Relaxed structures: F-43m ZnTe(110) on Ia-3d Y3Al5O12(110)

4 cells of ZnTe(110) on 1 of Y3Al5O12(110), with [1-11] along [1-1-1]; the film is strained by −1.6% and −1.6% in the plane and +1.3% along its normal. The learned potential PET-MAD placed the film on the substrate, for up to three pairs of terminations. DFT then relaxed up to 6 Å on each side of the interface, with the rest of the substrate held and the rest of the film rigid, and the same atoms of each slab alone.

The interface (50 Al, 120 O, 36 Te, 30 Y and 36 Zn atoms), relaxed in r2SCAN+rVV10:
272
Lattice="10.3752 0 0 -3.4584 9.7819 0 0 0 56" pbc="T T F"
O 2.892 2.296 7.568
O 6.025 1.923 7.666
Y 6.268 4.743 7.921
Al 4.393 2.214 8.334
O -0.396 4.885 8.277
O 2.365 5.058 8.345
Y 1.126 3.179 8.436
O 9.148 1.067 8.563
Al 7.525 1.707 8.656
O 2.607 8.514 8.675
Y 0.945 6.583 8.761
O 4.731 6.338 8.904
O 7.456 6.003 9.015
Al 4.174 7.964 8.969
O 7.617 3.453 9.105
O 4.798 3.785 9.096
O 1.243 1.221 9.649
O 0.262 8.615 9.639
Al -1.569 4.86 9.699
Al 3.474 4.933 9.775
Al 10.16 0.236 9.854
Al 1.756 9.605 9.894
O 5.304 8.722 10.025
O 6.725 1.007 10.117
O 4.188 1.4 10.123
O 2.338 3.563 10.461
O -0.522 6.25 10.524
O 2.372 6.262 10.63
Al 2.487 1.818 10.685
O -0.543 3.616 10.653
O -2.572 8.49 10.717
Y 6.206 6.728 10.76
Al -0.863 7.964 10.79
Y 6.189 3.144 10.92
O 4.669 4.9 11.334
O 7.504 4.935 11.362
O 9.819 0.797 11.569
O 2.14 9.021 11.584
Al 9.49 2.49 11.929
Y 0.882 4.869 11.871
Y 7.756 0.021 12.004
Al 2.604 7.348 11.979
O 2.281 1.379 12.412
O 7.802 2.295 12.4
O 4.287 7.559 12.383
O -0.493 8.421 12.503
Al 4.314 4.298 12.948
Y -2.606 9.163 12.933
Y 4.281 0.581 13.012
O 5.27 2.787 12.98
Al 7.79 5.514 12.984
O 6.797 6.979 13.01
O 0.138 3.12 13.209
O 1.591 6.662 13.209
O 2.621 3.998 13.352
O -0.892 5.784 13.352
O 6.45 0.593 13.873
O 5.654 9.189 13.873
Al 1.729 2.446 14.041
Al 6.917 2.446 14.041
Al 0 7.336 14.041
Al 5.188 7.336 14.041
O 7.383 4.298 14.209
O 4.721 5.483 14.209
O 0.837 0.893 14.73
O 0.892 8.889 14.73
O 3.321 1.771 14.873
O -1.592 8.011 14.873
O 8.508 2.062 15.041
O 3.596 7.72 15.041
Al 9.511 0.611 15.1
Y -0.865 4.28 15.1
Y 2.594 5.502 15.1
Al 2.594 9.171 15.1
O 1.263 3.517 15.562
O 0.467 6.264 15.562
O 6.025 2.625 15.73
O 6.08 7.157 15.73
Y 2.594 0 16.159
Al 4.323 2.446 16.159
Y 6.052 4.891 16.159
Al -2.594 7.336 16.159
O 3.925 4.11 16.588
O 8.18 5.672 16.588
O 9.209 0.083 16.756
O 2.895 9.699 16.756
Y 7.781 1.834 17.218
Al 0.865 3.057 17.218
Al 0.865 6.725 17.218
Y 4.323 7.948 17.218
O -0.837 3.518 17.277
O 2.567 6.264 17.277
O 4.021 1.276 17.445
O -2.292 8.506 17.445
O 1.166 1.358 17.588
O 0.563 8.424 17.588
O 7.054 3.833 18.109
O 5.05 5.949 18.109
Al 0 0 18.277
Al 5.188 0 18.277
Al -1.729 4.891 18.277
Al 3.458 4.891 18.277
O 1.867 3.833 18.445
O -0.138 5.949 18.445
O 6.354 1.358 18.966
O 5.751 8.424 18.966
O 9.209 1.276 19.109
O 2.895 8.506 19.109
Y 2.594 1.834 19.336
Al 6.052 3.057 19.336
O 4.35 3.518 19.277
O 7.754 6.264 19.277
Al 6.052 6.725 19.336
Y -0.865 7.948 19.336
O 4.021 0.083 19.798
O -2.292 9.699 19.798
O -1.263 4.11 19.965
O 2.992 5.672 19.965
Y 7.781 0 20.395
Al -0.865 2.446 20.395
Y 0.865 4.891 20.395
Al 2.594 7.336 20.395
O 0.837 2.625 20.824
O 0.892 7.157 20.824
O 6.45 3.517 20.992
O 5.654 6.264 20.992
Al 4.323 0.611 21.453
O 3.321 2.062 21.513
Y 4.323 4.28 21.453
Y 7.781 5.502 21.453
O -1.592 7.72 21.513
Al -2.594 9.171 21.453
O 8.508 1.771 21.681
O 3.596 8.011 21.681
O 6.025 0.893 21.824
O 6.08 8.889 21.824
O 2.196 4.298 22.345
O -0.467 5.483 22.345
Al 1.729 2.446 22.512
Al 6.917 2.446 22.512
Al 0 7.336 22.512
Al 5.188 7.336 22.512
O 1.263 0.593 22.68
O 0.467 9.189 22.68
O 7.826 4.004 23.196
O 4.281 5.795 23.191
O 5.319 3.145 23.308
O 6.775 6.686 23.324
Y 2.606 9.134 23.539
Y 9.521 0.628 23.588
O 0.136 2.815 23.561
Al -0.839 4.289 23.597
Al 2.575 5.507 23.578
O 1.597 6.974 23.576
O 7.391 1.367 24.008
O 4.721 8.418 24.065
O 2.592 2.256 24.213
O -0.919 7.554 24.174
Y 2.578 0.002 24.537
Al 4.288 2.501 24.571
Y 6.076 4.904 24.601
Al -2.605 7.37 24.603
O 4.708 0.813 24.9
O -2.953 9.028 25.146
O -0.535 4.843 25.241
O 2.318 4.913 25.215
Al 7.79 1.891 25.635
Al 4.333 7.948 25.722
O 9.468 1.337 25.78
Y 0.853 3.087 25.851
O 4.633 3.626 25.874
O 7.469 6.217 25.887
Y 0.96 6.64 25.917
O 2.632 8.473 25.851
O 7.413 3.55 25.969
O 4.683 6.26 26.01
Al 5.115 0.142 26.492
O 0.14 8.795 26.596
Al 3.509 4.937 26.698
O 1.61 1.044 26.819
O 6.747 1.064 26.808
Al -1.733 4.912 26.766
Al 0.007 0.064 26.9
O 5.295 8.69 27.013
O -0.712 6.371 27.397
O 2.456 3.433 27.513
O -0.654 3.594 27.475
Al -1.137 8.002 27.468
O 2.301 6.071 27.562
O 4.454 1.276 27.703
Y 5.958 3.224 27.798
Y 6.167 6.557 27.808
Al 2.81 1.769 27.9
O -2.692 8.469 27.904
O 7.391 4.883 28.128
O 4.581 4.894 28.274
Y 7.751 0.159 28.494
O 9.683 1.014 28.504
Al 9.204 2.715 28.851
Zn 2.486 4.826 29.024
O 7.492 2.274 29.296
Te 3.561 2.173 30.618
Te 0.192 4.296 30.622
Zn 6.244 1.915 30.898
Te 6.828 6.857 30.879
Te 3.318 9.088 31.127
Zn -1.052 6.462 31.248
Zn 5.871 9.108 31.552
Zn 2.819 0.896 32.783
Te 3.387 5.453 32.85
Te 7.069 3.26 32.981
Zn -0.667 3.358 32.991
Te 0.013 8.093 32.984
Te 0.184 0.89 33.1
Zn 5.936 5.642 33.06
Zn 2.598 7.815 33.36
Te 3.554 1.957 35.128
Zn 6.162 2.056 35.15
Zn 2.75 4.463 35.149
Te 0.109 4.489 35.21
Zn -0.824 6.933 35.201
Te 6.948 6.871 35.171
Te 3.55 9.354 35.225
Zn 6.168 9.354 35.205
Te 0.083 0.776 37.359
Zn 2.693 0.801 37.359
Zn -0.765 3.246 37.359
Te 6.999 3.222 37.359
Te 3.541 5.667 37.359
Zn 6.152 5.692 37.359
Te 0.083 8.113 37.359
Zn 2.693 8.137 37.359
Te 3.541 1.999 39.538
Zn 6.152 2.024 39.537
Te 0.083 4.444 39.538
Zn 2.693 4.469 39.537
Zn -0.765 6.915 39.537
Te 6.999 6.89 39.538
Te 3.541 9.335 39.538
Zn 6.152 9.36 39.537
Te 0.083 0.776 41.716
Zn 2.693 0.801 41.716
Zn -0.765 3.246 41.716
Te 6.999 3.222 41.716
Te 3.541 5.667 41.716
Zn 6.152 5.692 41.716
Te 0.083 8.113 41.716
Zn 2.693 8.137 41.716
Te 3.526 1.984 43.911
Zn 6.142 2.015 43.86
Te 0.068 4.429 43.911
Zn 2.684 4.46 43.86
Zn -0.775 6.906 43.86
Te 6.985 6.875 43.911
Te 3.526 9.32 43.911
Zn 6.142 9.351 43.86
Te 0.079 0.786 46.028
Te 6.996 3.231 46.028
Te 3.538 5.677 46.028
Te 0.079 8.122 46.028
Zn 2.701 0.824 46.155
Zn -0.758 3.269 46.155
Zn 6.159 5.715 46.155
Zn 2.701 8.16 46.155
Zn 5.87 1.643 47.705
Zn 2.412 4.088 47.705
Zn -1.046 6.533 47.705
Zn 5.87 8.979 47.705
Te 3.431 1.859 48.453
Te -0.028 4.304 48.453
Te 6.889 6.75 48.453
Te 3.431 9.195 48.453

The strained slab of F-43m ZnTe(110) alone (36 Te and 36 Zn atoms), relaxed in r2SCAN+rVV10:
72
Lattice="10.3752 0 0 -3.4584 9.7819 0 0 0 32" pbc="T T F"
Te 3.427 1.874 7.083
Te -0.032 4.317 7.084
Te 6.887 6.765 7.085
Te 3.427 9.213 7.085
Zn 5.865 1.656 7.833
Zn 2.407 4.101 7.834
Zn -1.05 6.546 7.831
Zn 5.866 8.991 7.834
Zn 2.699 0.839 9.382
Zn -0.761 3.284 9.382
Zn 6.157 5.729 9.383
Zn 2.698 8.175 9.383
Te 0.077 0.799 9.51
Te 6.993 3.246 9.511
Te 3.536 5.691 9.511
Te 0.076 8.136 9.51
Te 3.525 2.002 11.626
Te 0.064 4.447 11.626
Te 6.982 6.891 11.626
Te 3.525 9.336 11.626
Zn 6.141 2.03 11.679
Zn 2.68 4.477 11.678
Zn -0.778 6.922 11.679
Zn 6.141 9.367 11.678
Te 0.082 0.795 13.823
Zn 2.693 0.82 13.823
Te 6.999 3.241 13.823
Zn -0.765 3.265 13.823
Te 3.541 5.686 13.823
Zn 6.151 5.711 13.823
Te 0.082 8.132 13.823
Zn 2.693 8.156 13.823
Te 3.541 2.018 16.002
Zn 6.152 2.043 16.002
Te 0.082 4.463 16.002
Zn 2.693 4.488 16.002
Zn -0.765 6.934 16.002
Te 6.999 6.909 16.002
Te 3.541 9.354 16.002
Zn 6.152 9.379 16.002
Te 0.082 0.795 18.18
Zn 2.693 0.82 18.18
Te 6.999 3.241 18.18
Zn -0.765 3.265 18.18
Te 3.541 5.686 18.18
Zn 6.151 5.711 18.18
Te 0.082 8.132 18.18
Zn 2.693 8.156 18.18
Zn 6.142 2.034 20.324
Zn 2.683 4.479 20.324
Zn -0.775 6.925 20.324
Zn 6.142 9.37 20.324
Te 3.526 2.003 20.375
Te 0.068 4.448 20.375
Te 6.985 6.894 20.375
Te 3.526 9.339 20.375
Te 0.079 0.805 22.492
Te 6.996 3.25 22.492
Te 3.538 5.696 22.492
Te 0.079 8.141 22.492
Zn 2.7 0.843 22.62
Zn -0.758 3.288 22.62
Zn 6.159 5.734 22.62
Zn 2.7 8.179 22.62
Zn 5.87 1.661 24.17
Zn 2.412 4.107 24.17
Zn -1.047 6.552 24.17
Zn 5.87 8.998 24.17
Te 3.43 1.878 24.917
Te -0.028 4.323 24.917
Te 6.889 6.769 24.917
Te 3.43 9.214 24.917
